Relaxed structures from a DFT study of gaseous SiHBrI; name: bromoiodosilyl radical

They can include metastable forms and fragments. An ion may have rearranged or come apart. Learned potentials proposed many of the starting structures.

The neutral form of SiHBrI (1 Br, 1 H, 1 I and 1 Si atoms, doublet), relaxed in ωB97X-D3(BJ):
4
pbc="F F F"
Si -0.338 -0.098 -0.424
H 0.75 -0.885 -1.059
Br 0.354 1.993 -0.281
I -0.766 -1.01 1.764

The cation of SiHBrI (1 Br, 1 H, 1 I and 1 Si atoms, charge +1, singlet), relaxed in ωB97X-D3(BJ):
4
pbc="F F F"
Si 0.041 -0.064 -0.151
H 0.284 -0.803 -1.395
Br 0.929 1.836 0.031
I -1.254 -0.968 1.514

The anion of SiHBrI (1 Br, 1 H, 1 I and 1 Si atoms, charge -1, singlet), relaxed in ωB97X-D3(BJ):
4
pbc="F F F"
Si -0.426 -0.24 -0.724
H 1.008 -0.749 -0.693
Br 0.233 2.003 -0.307
I -0.816 -1.013 1.723
